Relaxed structures from a DFT study of gaseous GaMe(SH); name: methyl(sulfanyl)gallium

They can include metastable forms and fragments. An ion may have rearranged or come apart. Learned potentials proposed many of the starting structures.

The neutral form of GaMe(SH) (1 C, 1 Ga, 4 H and 1 S atoms, doublet), relaxed in ωB97X-D3(BJ):
7
pbc="F F F"
Ga 0.285 0.214 -0.924
C -0.078 -1.168 0.459
H -1.127 -1.09 0.759
H 0.55 -0.961 1.33
H 0.121 -2.177 0.1
S -0.045 2.316 -0.276
H 0.295 2.865 -1.448

The cation of GaMe(SH) (1 C, 1 Ga, 4 H and 1 S atoms, charge +1, singlet), relaxed in ωB97X-D3(BJ):
7
pbc="F F F"
Ga -0.132 0.632 -0.074
C -0.096 -1.184 0.51
H -1.077 -1.441 0.917
H 0.67 -1.299 1.278
H 0.128 -1.827 -0.344
S -0.223 2.656 -0.676
H 0.729 2.461 -1.611

The anion of GaMe(SH) (1 C, 1 Ga, 4 H and 1 S atoms, charge -1, singlet), relaxed in ωB97X-D3(BJ):
7
pbc="F F F"
Ga 0.262 0.013 -1.317
C -0.072 -1.098 0.411
H -1.068 -0.874 0.817
H 0.662 -0.838 1.186
H -0.011 -2.177 0.224
S 0.015 2.084 -0.135
H 0.211 2.889 -1.186
